Relaxed structures: P63/mcm Y5Si3(0001) on P3121 AlPO4(0001)

2 cells of Y5Si3(0001) on 6 of AlPO4(0001), with [11-20] along [01-10]; the film is strained by +0.4% and +0.4% in the plane and −0.2% along its normal. The learned potential PET-MAD placed the film on the substrate, for up to three pairs of terminations. DFT then relaxed up to 6 Å on each side of the interface, with the rest of the substrate held and the rest of the film rigid, and the same atoms of each slab alone.

The interface (36 Al, 144 O, 36 P, 24 Si and 40 Y atoms), relaxed in r2SCAN+rVV10:
280
Lattice="-7.3379 -4.2365 0 7.3379 -12.7096 0 0 0 46.08" pbc="T T F"
O 0.085 -12.511 6.713
O -2.361 -8.274 6.713
O -4.807 -4.038 6.713
O 5.372 -12.448 6.971
O 2.926 -8.211 6.971
O 0.48 -3.975 6.971
P -0.284 -12.976 8.036
P -2.73 -8.74 8.036
P -5.176 -4.503 8.036
O -1.065 -14.336 8.095
O 3.63 -14.115 8.065
P 4.418 -12.888 8.126
Al 6.633 -11.811 8.055
O -3.511 -10.1 8.095
O 1.184 -9.879 8.065
P 1.972 -8.652 8.126
Al 4.187 -7.574 8.055
O -5.957 -5.863 8.095
O -1.262 -5.642 8.065
P -0.474 -4.415 8.126
Al 1.741 -3.338 8.055
O 1.025 -16.107 8.665
O -1.421 -11.871 8.665
O 3.722 -11.631 8.672
O -3.867 -7.634 8.665
O 1.276 -7.395 8.672
O -1.17 -3.158 8.672
O 0.77 -13.122 9.16
O 5.744 -13.022 9.204
O -1.676 -8.885 9.16
O 3.298 -8.785 9.204
O -4.122 -4.649 9.16
O 0.852 -4.548 9.204
Al 1.307 -14.649 9.847
Al -1.139 -10.412 9.847
Al -3.585 -6.176 9.847
Al 3.688 -10.403 9.891
Al 1.242 -6.166 9.891
Al -1.204 -1.93 9.891
O 2.789 -14.463 10.679
O 0.343 -10.226 10.679
O 5.218 -10.195 10.688
O -2.103 -5.99 10.679
O 2.772 -5.958 10.688
O 0.326 -1.721 10.688
O 0.195 -15.158 11.12
O -2.251 -10.921 11.12
O -4.697 -6.685 11.12
O 2.662 -10.907 11.192
O 0.216 -6.67 11.192
O -2.23 -2.434 11.192
P 1.268 -10.744 11.772
P 6.155 -10.737 11.759
P -1.178 -6.508 11.772
P 3.709 -6.5 11.759
P -3.624 -2.271 11.772
P 1.263 -2.264 11.759
O 0.79 -12.092 12.294
O 5.682 -12.092 12.294
O -1.656 -7.855 12.294
O 3.236 -7.855 12.294
O -4.102 -3.619 12.294
O 0.79 -3.619 12.294
O -1.154 -13.985 12.928
O 3.738 -13.985 12.928
O -3.6 -9.748 12.928
O 1.292 -9.748 12.928
O -6.046 -5.511 12.928
O -1.154 -5.511 12.928
Al -0.189 -12.71 13.597
Al 4.703 -12.71 13.597
Al -2.635 -8.473 13.597
Al 2.257 -8.473 13.597
Al -5.081 -4.237 13.597
Al -0.189 -4.237 13.597
O 1.292 -15.671 14.266
O -1.154 -11.435 14.266
O 3.738 -11.435 14.266
O -3.6 -7.198 14.266
O 1.292 -7.198 14.266
O -1.154 -2.962 14.266
O 0.79 -13.327 14.899
O 5.682 -13.327 14.899
O -1.656 -9.091 14.899
O 3.236 -9.091 14.899
O -4.102 -4.854 14.899
O 0.79 -4.854 14.899
P 1.319 -14.662 15.411
P -1.127 -10.425 15.411
P 3.765 -10.425 15.411
P -3.573 -6.189 15.411
P 1.319 -6.189 15.411
P -1.127 -1.952 15.411
O 2.739 -14.452 15.922
O 0.293 -10.216 15.922
O 5.185 -10.216 15.922
O -2.153 -5.979 15.922
O 2.739 -5.979 15.922
O 0.293 -1.743 15.922
O 0.458 -15.19 16.555
O -1.988 -10.953 16.555
O 2.904 -10.953 16.555
O -4.434 -6.717 16.555
O 0.458 -6.717 16.555
O -1.988 -2.48 16.555
Al 1.317 -10.755 17.224
Al 6.209 -10.755 17.224
Al -1.129 -6.518 17.224
Al 3.763 -6.518 17.224
Al -3.575 -2.282 17.224
Al 1.317 -2.282 17.224
O 0.696 -12.228 17.894
O 5.588 -12.228 17.894
O -1.75 -7.992 17.894
O 3.142 -7.992 17.894
O -4.196 -3.755 17.894
O 0.696 -3.755 17.894
O -1.083 -13.835 18.527
O 3.809 -13.835 18.527
O -3.529 -9.598 18.527
O 1.363 -9.598 18.527
O -5.975 -5.362 18.527
O -1.083 -5.362 18.527
P -0.192 -12.71 19.038
P 4.7 -12.71 19.038
P -2.638 -8.473 19.038
P 2.255 -8.473 19.038
P -5.083 -4.237 19.038
P -0.192 -4.237 19.038
O 1.363 -15.821 19.55
O -1.083 -11.585 19.55
O 3.809 -11.585 19.55
O -3.529 -7.348 19.55
O 1.363 -7.348 19.55
O -1.083 -3.111 19.55
O 0.696 -13.191 20.183
O 5.588 -13.191 20.183
O -1.75 -8.954 20.183
O 3.142 -8.954 20.183
O -4.196 -4.718 20.183
O 0.696 -4.718 20.183
Al 1.317 -14.664 20.852
Al -1.129 -10.428 20.852
Al 3.763 -10.428 20.852
Al -3.575 -6.191 20.852
Al 1.317 -6.191 20.852
Al -1.129 -1.955 20.852
O 2.904 -14.466 21.521
O 0.458 -10.229 21.521
O 5.35 -10.229 21.521
O -1.988 -5.993 21.521
O 2.904 -5.993 21.521
O 0.458 -1.756 21.521
O 0.293 -15.203 22.155
O -2.153 -10.967 22.155
O 2.739 -10.967 22.155
O -4.599 -6.73 22.155
O 0.293 -6.73 22.155
O -2.153 -2.494 22.155
P -1.115 -14.96 22.678
P 1.321 -10.715 22.697
P -6.016 -6.497 22.67
P -1.122 -6.492 22.67
P 3.763 -6.528 22.675
P -3.562 -2.23 22.683
O 5.732 -12.07 23.209
O -1.613 -7.839 23.189
O -4.059 -3.559 23.244
O 0.76 -3.576 23.201
O 0.779 -11.999 23.341
O 3.258 -7.854 23.261
O -1.13 -13.916 23.791
O 3.758 -13.865 23.772
O -3.6 -9.746 23.803
O 1.305 -9.65 23.796
O -6.045 -5.454 23.783
O -1.192 -5.437 23.772
Al -2.633 -8.47 24.435
Al 4.687 -12.585 24.493
Al -5.065 -4.222 24.492
Al -0.329 -4.095 24.452
Al -0.222 -12.697 24.622
Al 2.217 -8.398 24.568
O -3.769 -7.238 24.907
O 4.007 -11.064 25.045
O 1.348 -15.658 25.193
O 1.244 -7.081 25.169
O -1.252 -2.784 25.171
O -1.271 -11.534 25.443
O -1.651 -9.076 25.75
O -4.13 -4.928 25.811
O 0.57 -4.721 25.787
O 0.639 -13.44 25.97
O 5.476 -13.19 25.96
O 2.818 -9.144 26.104
P -3.565 -6.338 26.129
P 1.3 -5.971 26.24
P -1.068 -1.779 26.319
P 1.514 -14.677 26.371
P 3.436 -10.554 26.374
O -2.05 -6.322 26.398
P -1.245 -10.374 26.461
O 2.95 -14.253 26.592
O 2.711 -5.676 26.65
O 0.36 -1.46 26.633
O 2.378 -11.601 26.763
O 0.219 -10.239 26.981
O -4.346 -6.869 27.324
O 4.419 -10.53 27.533
O 0.5 -6.526 27.481
O 0.986 -15.362 27.643
O -1.821 -2.28 27.596
O -2.122 -10.547 27.688
Al 0.904 -11.853 27.83
Al -1.272 -6.209 28.042
Y 4.072 -13.001 28.153
Y -5.61 -4.888 28.218
Al -2.532 -3.832 28.347
Y -3.65 -8.873 28.351
Y 1.334 -8.604 28.384
Y 0.736 -14.245 29.771
Y -1.2 -10.996 29.933
Y 4.461 -9.857 29.913
Si -1.163 -7.936 29.935
Si 1.885 -11.272 30.033
Si 6.232 -12.197 30.131
Si 3.246 -7.178 30.146
Si -3.906 -2.881 30.222
Si -5.491 -7.148 30.321
Y 0.712 -5.548 30.399
Y -0.981 -2.373 30.444
Y -2.836 -5.587 30.499
Y 3.727 -13.002 31.583
Y 1.274 -8.823 31.635
Y -3.471 -8.856 31.676
Y -5.952 -4.473 31.665
Y 0.681 -12.017 33.203
Y 6.228 -10.886 33.178
Si 3.337 -10.476 33.202
Y 4.409 -7.781 33.217
Si 1.797 -14.692 33.276
Si -1.098 -9.723 33.27
Si -3.958 -6.229 33.316
Si 1.779 -6.233 33.263
Y 0.733 -3.506 33.342
Si -1.087 -1.217 33.287
Y -1.083 -6.636 33.439
Y -2.877 -3.487 33.371
Y 3.795 -13.033 34.862
Y -3.542 -8.797 34.862
Y 1.354 -8.797 34.862
Y -5.984 -4.56 34.862
Y 0.729 -14.083 36.423
Si 6.246 -12.101 36.44
Si 1.769 -11.38 36.447
Y -1.094 -10.927 36.423
Y 4.419 -9.85 36.424
Si -1.091 -7.865 36.44
Si -5.569 -7.144 36.447
Si 3.383 -7.142 36.448
Y -2.919 -5.614 36.424
Y 0.729 -5.61 36.423
Si -3.955 -2.906 36.448
Y -1.094 -2.454 36.423
Y 3.8 -13.038 38.134
Y -3.538 -8.802 38.134
Y 1.345 -8.793 38.133
Y -5.993 -4.557 38.133
Si 1.645 -14.617 39.367
Y 0.883 -11.892 39.442
Y 6.24 -11.072 39.438
Si 3.497 -10.38 39.359
Si -1.094 -9.873 39.367
Y 4.266 -7.659 39.438
Y -1.098 -6.835 39.438
Si -3.841 -6.143 39.359
Si 1.645 -6.144 39.367
Y -3.072 -3.422 39.438
Y 0.883 -3.419 39.442
Si -1.094 -1.4 39.367

The strained slab of P63/mcm Y5Si3(0001) alone (24 Si and 40 Y atoms), relaxed in r2SCAN+rVV10:
64
Lattice="-7.3379 -4.2365 0 7.3379 -12.7096 0 0 0 24" pbc="T T F"
Y 3.783 -13.059 6.501
Y 1.353 -8.859 6.5
Y -3.544 -8.82 6.499
Y -5.978 -4.613 6.499
Si 6.235 -12.194 7.91
Si 1.807 -11.398 7.927
Si -1.101 -7.955 7.918
Si -5.528 -7.159 7.917
Si 3.33 -7.164 7.907
Si -4.005 -2.927 7.914
Y 0.758 -14.157 8.293
Y -1.106 -10.928 8.293
Y 4.38 -9.912 8.281
Y -2.956 -5.674 8.284
Y 0.758 -5.681 8.29
Y -1.104 -2.456 8.29
Y 3.787 -13.077 9.643
Y -3.558 -8.841 9.643
Y 1.346 -8.844 9.644
Y -5.996 -4.612 9.643
Si 1.769 -14.737 11.24
Si 3.353 -10.505 11.232
Si -1.104 -9.762 11.239
Si -3.985 -6.269 11.233
Si 1.769 -6.263 11.242
Si -1.102 -1.289 11.242
Y 0.701 -12.037 11.323
Y 6.234 -10.931 11.32
Y 4.427 -7.799 11.322
Y -1.104 -6.695 11.318
Y -2.912 -3.562 11.32
Y 0.7 -3.564 11.326
Y 3.788 -13.077 12.859
Y -3.55 -8.841 12.859
Y 1.347 -8.841 12.86
Y -5.991 -4.604 12.86
Y 0.722 -14.127 14.42
Si 6.239 -12.145 14.437
Si 1.762 -11.425 14.444
Y -1.101 -10.971 14.421
Y 4.412 -9.894 14.421
Si -1.099 -7.909 14.437
Si -5.576 -7.188 14.444
Si 3.376 -7.186 14.445
Y -2.926 -5.658 14.421
Y 0.722 -5.654 14.42
Si -3.962 -2.95 14.445
Y -1.101 -2.498 14.421
Y 3.793 -13.082 16.131
Y -3.545 -8.845 16.131
Y 1.338 -8.837 16.13
Y -6 -4.601 16.13
Si 1.638 -14.661 17.364
Y 0.876 -11.936 17.439
Y 6.233 -11.116 17.435
Si 3.49 -10.424 17.356
Si -1.101 -9.917 17.364
Y 4.259 -7.703 17.435
Y -1.105 -6.879 17.435
Si -3.848 -6.187 17.356
Si 1.638 -6.188 17.364
Y -3.079 -3.467 17.435
Y 0.876 -3.463 17.439
Si -1.102 -1.444 17.364

The interface (36 Al, 144 O, 36 P, 24 Si and 40 Y atoms), relaxed in r2SCAN+rVV10:
280
Lattice="-7.3379 -4.2365 0 7.3379 -12.7096 0 0 0 48" pbc="T T F"
O 0.085 -12.511 6.989
O -2.361 -8.274 6.989
O -4.807 -4.038 6.989
O 5.372 -12.448 7.247
O 2.926 -8.211 7.247
O 0.48 -3.975 7.247
O 3.63 -14.115 8.341
P -0.284 -12.976 8.312
Al 6.633 -11.811 8.331
O 1.184 -9.879 8.341
P -2.73 -8.74 8.312
Al 4.187 -7.574 8.331
O -1.262 -5.642 8.341
P -5.176 -4.503 8.312
Al 1.741 -3.338 8.331
O -1.065 -14.336 8.371
P 4.418 -12.888 8.402
O -3.511 -10.1 8.371
P 1.972 -8.652 8.402
O -5.957 -5.863 8.371
P -0.474 -4.415 8.402
O 1.025 -16.107 8.941
O -1.421 -11.871 8.941
O 3.722 -11.631 8.948
O -3.867 -7.634 8.941
O 1.276 -7.395 8.948
O -1.17 -3.158 8.948
O 0.77 -13.122 9.436
O -1.676 -8.885 9.436
O -4.122 -4.649 9.436
O 5.744 -13.022 9.48
O 3.298 -8.785 9.48
O 0.852 -4.548 9.48
Al 1.307 -14.649 10.123
Al -1.139 -10.412 10.123
Al -3.585 -6.176 10.123
Al 3.688 -10.403 10.167
Al 1.242 -6.166 10.167
Al -1.204 -1.93 10.167
O 2.789 -14.463 10.956
O 0.343 -10.226 10.956
O 5.218 -10.195 10.964
O -2.103 -5.99 10.956
O 2.772 -5.958 10.964
O 0.326 -1.721 10.964
O 0.195 -15.158 11.396
O -2.251 -10.921 11.396
O -4.697 -6.685 11.396
O 2.662 -10.907 11.468
O 0.216 -6.67 11.468
O -2.23 -2.434 11.468
P 1.268 -10.744 12.048
P 6.155 -10.737 12.036
P -1.178 -6.508 12.048
P 3.709 -6.5 12.036
P -3.624 -2.271 12.048
P 1.263 -2.264 12.036
O 0.79 -12.092 12.57
O 5.682 -12.092 12.57
O -1.656 -7.855 12.57
O 3.236 -7.855 12.57
O -4.102 -3.619 12.57
O 0.79 -3.619 12.57
O -1.154 -13.985 13.204
O 3.738 -13.985 13.204
O -3.6 -9.748 13.204
O 1.292 -9.748 13.204
O -6.046 -5.511 13.204
O -1.154 -5.511 13.204
Al -0.189 -12.71 13.873
Al 4.703 -12.71 13.873
Al -2.635 -8.473 13.873
Al 2.257 -8.473 13.873
Al -5.081 -4.237 13.873
Al -0.189 -4.237 13.873
O 1.292 -15.671 14.542
O -1.154 -11.435 14.542
O 3.738 -11.435 14.542
O -3.6 -7.198 14.542
O 1.292 -7.198 14.542
O -1.154 -2.962 14.542
O 0.79 -13.327 15.175
O 5.682 -13.327 15.175
O -1.656 -9.091 15.175
O 3.236 -9.091 15.175
O -4.102 -4.854 15.175
O 0.79 -4.854 15.175
P 1.319 -14.662 15.687
P -1.127 -10.425 15.687
P 3.765 -10.425 15.687
P -3.573 -6.189 15.687
P 1.319 -6.189 15.687
P -1.127 -1.952 15.687
O 2.739 -14.452 16.198
O 0.293 -10.216 16.198
O 5.185 -10.216 16.198
O -2.153 -5.979 16.198
O 2.739 -5.979 16.198
O 0.293 -1.743 16.198
O 0.458 -15.19 16.831
O -1.988 -10.953 16.831
O 2.904 -10.953 16.831
O -4.434 -6.717 16.831
O 0.458 -6.717 16.831
O -1.988 -2.48 16.831
Al 1.317 -10.755 17.5
Al 6.209 -10.755 17.5
Al -1.129 -6.518 17.5
Al 3.763 -6.518 17.5
Al -3.575 -2.282 17.5
Al 1.317 -2.282 17.5
O 0.696 -12.228 18.169
O 5.588 -12.228 18.169
O -1.75 -7.992 18.169
O 3.142 -7.992 18.169
O -4.196 -3.755 18.169
O 0.696 -3.755 18.169
O -1.083 -13.835 18.803
O 3.809 -13.835 18.803
O -3.529 -9.598 18.803
O 1.363 -9.598 18.803
O -5.975 -5.362 18.803
O -1.083 -5.362 18.803
P -0.192 -12.71 19.314
P 4.7 -12.71 19.314
P -2.638 -8.473 19.314
P 2.255 -8.473 19.314
P -5.083 -4.237 19.314
P -0.192 -4.237 19.314
O 1.363 -15.821 19.826
O -1.083 -11.585 19.826
O 3.809 -11.585 19.826
O -3.529 -7.348 19.826
O 1.363 -7.348 19.826
O -1.083 -3.111 19.826
O 0.696 -13.191 20.459
O 5.588 -13.191 20.459
O -1.75 -8.954 20.459
O 3.142 -8.954 20.459
O -4.196 -4.718 20.459
O 0.696 -4.718 20.459
Al 1.317 -14.664 21.128
Al -1.129 -10.428 21.128
Al 3.763 -10.428 21.128
Al -3.575 -6.191 21.128
Al 1.317 -6.191 21.128
Al -1.129 -1.955 21.128
O 2.904 -14.466 21.797
O 0.458 -10.229 21.797
O 5.35 -10.229 21.797
O -1.988 -5.993 21.797
O 2.904 -5.993 21.797
O 0.458 -1.756 21.797
O 0.293 -15.203 22.431
O -2.153 -10.967 22.431
O 2.739 -10.967 22.431
O -4.599 -6.73 22.431
O 0.293 -6.73 22.431
O -2.153 -2.494 22.431
P -1.129 -14.983 22.95
P -3.572 -10.755 22.942
P 1.331 -10.723 22.942
P -6.021 -6.507 22.961
P -1.132 -6.514 22.958
P -3.568 -2.258 22.951
O 0.831 -12.077 23.438
O 3.238 -7.868 23.413
O 5.655 -12.05 23.501
O -4.105 -3.585 23.473
O -1.674 -7.824 23.553
O 0.78 -3.582 23.551
O -1.13 -13.945 24.08
O 3.752 -13.929 24.065
O -3.585 -9.759 24.1
O 1.291 -9.693 24.073
O -6.032 -5.467 24.075
O -1.16 -5.486 24.079
Al -0.096 -12.725 24.719
Al 4.743 -12.726 24.839
Al 2.307 -8.45 24.758
Al -5.006 -4.275 24.787
Al -0.286 -4.195 24.814
Al -2.662 -8.497 24.854
O 1.312 -15.78 25.544
O 1.606 -7.029 25.497
O -1.373 -3.006 25.465
O 3.687 -11.576 25.625
O -0.956 -11.486 25.572
O -3.762 -7.374 25.635
O 3.364 -9.123 25.943
O -3.864 -4.901 25.934
O 0.89 -13.372 26.034
O 5.902 -13.3 26.004
O -1.744 -9.204 26.178
O 0.508 -4.912 26.242
P 1.598 -14.669 26.541
P -0.996 -1.952 26.538
P -0.884 -10.371 26.64
P 3.854 -10.417 26.61
P -3.479 -6.208 26.617
O 3.097 -14.439 26.705
P 1.181 -6.235 26.724
O 0.561 -9.907 26.846
O 0.481 -2.055 26.84
O 5.301 -10.256 27.024
O -2.007 -6.215 27.003
O 0.272 -7.157 27.564
O 2.241 -5.71 27.691
O -1.773 -2.255 27.847
O 0.961 -14.893 27.919
O -1.371 -11.047 27.934
O 2.971 -10.627 27.866
O -4.278 -6.389 27.911
Y -0.629 -13.264 28.028
Al 1.603 -9.41 28.226
Y 1.353 -3.516 28.281
Al -3.526 -2.221 28.287
Al -1.223 -6.817 28.536
Y 1.953 -6.74 29.898
Y -3.727 -5.548 30.101
Y 1.648 -15.291 30.219
Y -1.806 -10.824 30.229
Y 3.685 -10.035 30.227
Si -0.642 -5.093 30.169
Si 3.63 -13.114 30.278
Si -3.661 -8.675 30.362
Y -1.736 -2.515 30.423
Si 0.782 -9.438 30.524
Si -6.509 -5.316 30.455
Si -0.96 -13.607 30.663
Y 1.281 -12.071 31.631
Y -1.218 -7.655 31.582
Y 6.02 -12.106 31.658
Y 1.316 -3.652 31.735
Si 0.735 -14.623 33.276
Y 3.64 -14.228 33.331
Si 3.661 -11.143 33.328
Si -0.759 -10.34 33.259
Y -3.65 -9.936 33.293
Y 1.876 -8.825 33.309
Y -5.476 -4.627 33.318
Si -0.779 -1.914 33.34
Y -1.872 -13.053 33.406
Si -3.649 -6.888 33.362
Si 0.784 -6.141 33.415
Y -1.856 -4.61 33.402
Y 1.218 -12.037 34.92
Y 6.108 -12.041 34.921
Y -1.23 -7.805 34.921
Y 1.218 -3.564 34.92
Y 1.858 -15.238 36.472
Si -0.796 -13.663 36.521
Si 3.625 -12.972 36.525
Y -1.871 -10.996 36.471
Y 3.664 -9.885 36.471
Si 0.818 -9.488 36.526
Si -3.713 -8.735 36.525
Y 1.858 -6.765 36.472
Y -3.674 -5.649 36.471
Si -6.52 -5.252 36.526
Si -0.796 -5.19 36.521
Y -1.871 -2.523 36.471
Y 6.107 -12.037 37.981
Y -1.231 -7.801 37.981
Y 1.219 -12.044 38.234
Y 1.219 -3.571 38.234
Y 3.6 -14.154 39.47
Y -1.804 -13.046 39.469
Y -3.738 -9.918 39.47
Y 1.848 -8.923 39.475
Y -5.49 -4.687 39.475
Y -1.804 -4.573 39.469
Si 0.722 -14.74 39.621
Si 3.801 -11.122 39.617
Si -0.874 -10.264 39.616
Si -3.537 -6.885 39.617
Si 0.722 -6.267 39.621
Si -0.875 -1.79 39.616
Y 6.106 -12.042 41.07
Y -1.232 -7.805 41.07

The strained slab of P63/mcm Y5Si3(0001) alone (24 Si and 40 Y atoms), relaxed in r2SCAN+rVV10:
64
Lattice="-7.3379 -4.2365 0 7.3379 -12.7096 0 0 0 25.6" pbc="T T F"
Y 1.19 -11.979 6.595
Y 1.19 -3.506 6.595
Si -0.771 -13.512 8.047
Si 3.504 -12.918 8.044
Si -3.834 -8.681 8.044
Si -0.771 -5.039 8.047
Si 0.846 -9.514 8.062
Si -6.492 -5.278 8.062
Y -1.852 -10.84 8.245
Y -1.852 -2.367 8.245
Y 1.731 -15.189 8.251
Y 3.701 -9.918 8.254
Y 1.731 -6.716 8.251
Y -3.637 -5.682 8.254
Y 6.086 -11.983 9.5
Y -1.252 -7.747 9.5
Y 1.195 -11.986 9.722
Y 1.195 -3.513 9.722
Si 0.753 -14.587 11.199
Si 3.668 -11.062 11.195
Si -0.831 -10.296 11.191
Si -3.67 -6.825 11.195
Si 0.753 -6.114 11.199
Si -0.831 -1.823 11.191
Y 3.637 -14.128 11.254
Y -1.882 -13.023 11.25
Y -3.7 -9.891 11.254
Y 1.833 -8.796 11.251
Y -5.505 -4.56 11.251
Y -1.882 -4.55 11.25
Y 1.196 -11.98 12.802
Y 6.086 -11.985 12.802
Y -1.252 -7.748 12.802
Y 1.196 -3.507 12.802
Y 1.836 -15.181 14.353
Si -0.818 -13.606 14.402
Si 3.603 -12.915 14.407
Y -1.893 -10.939 14.353
Y 3.642 -9.828 14.352
Si 0.795 -9.431 14.408
Si -3.735 -8.678 14.407
Y 1.836 -6.708 14.353
Y -3.696 -5.592 14.352
Si -6.542 -5.195 14.408
Si -0.818 -5.133 14.402
Y -1.893 -2.466 14.353
Y 6.085 -11.98 15.863
Y -1.253 -7.744 15.863
Y 1.197 -11.987 16.116
Y 1.197 -3.514 16.116
Y 3.577 -14.097 17.352
Y -1.826 -12.989 17.351
Y -3.76 -9.861 17.352
Y 1.826 -8.866 17.356
Y -5.512 -4.63 17.356
Y -1.826 -4.516 17.351
Si 0.7 -14.683 17.502
Si 3.779 -11.065 17.499
Si -0.897 -10.207 17.497
Si -3.559 -6.828 17.499
Si 0.7 -6.21 17.502
Si -0.897 -1.734 17.497
Y 6.084 -11.985 18.951
Y -1.254 -7.748 18.951
